Relaxed structures from a DFT study of Co2Al9 (P21/c)

They can include metastable forms and reference structures, such as a clean host or a free molecule. Learned potentials proposed many of the starting structures, and made any amorphous part.

A crystal (Co2Al9), relaxed in rev-vdW-DF2:
{"group": "P2_1/c", "cell": {"a": 6.189, "b": 6.27, "c": 8.533, "beta": 94.82}, "sites": [["Al", "2c", 0, 0, 0.5], ["Al", "4e", 0.0877, 0.2097, 0.229], ["Al", "4e", 0.2154, 0.6148, 0.5445], ["Al", "4e", 0.3905, 0.1911, 0.4972], ["Al", "4e", 0.4054, 0.5322, 0.2686], ["Co", "4e", 0.2636, 0.6191, 0.8334]]}
